Relaxed surfaces of Ge4Se3S (P-1)

Miller indices refer to the conventional cell with roughly a = 5.9 Å, b = 5.9 Å, c = 11.8 Å, alpha = 101.4°, beta = 102.2°, gamma = 100.5°. A slab's termination, or an adsorbate's site, needn't be the most stable one. Unless it was free, the lattice is the bulk crystal's, which may come from another functional.

A (001) slab with CO added as an adsorbate (CGe16OS4Se12), relaxed in r2SCAN+rVV10 with the first 16 atoms held:
34
Lattice="-4.7933 5.7763 0 -6.9603 -5.7763 0 0 0 22.0466" pbc="T T F"
Ge -10.754 -0.384 5.74
Ge -4.878 -0.384 5.74
Ge -8.401 -3.314 5.809
Ge -7.317 2.463 5.809
Se -5.858 -3.614 5.907
Se -8.24 -0.763 5.923
Se -2.363 -0.763 5.923
Se -4.774 2.162 5.907
Se -11.149 -0.706 8.227
Se -5.272 -0.706 8.227
S -7.739 2.108 8.158
S -1.862 2.108 8.158
Ge -5.342 -3.273 8.407
Ge -7.803 -0.311 8.419
Ge -1.926 -0.311 8.419
Ge -4.258 2.503 8.407
Ge -7.371 -2.547 11.105
Ge -9.838 0.426 11.123
Ge -3.963 0.424 11.126
Ge -6.289 3.231 11.111
Se -9.899 -2.141 11.314
Se -4.022 -2.141 11.342
S -7.448 -4.97 11.392
S -6.365 0.809 11.399
Se -6.94 -2.095 13.585
Se -9.328 0.76 13.609
Se -3.445 0.767 13.606
Se -5.849 3.685 13.585
Ge -6.791 0.451 13.738
Ge -0.91 0.456 13.731
Ge -4.428 -2.473 13.809
Ge -3.332 3.307 13.782
C -4.273 3.885 16.785
O -4.306 4.985 17.035
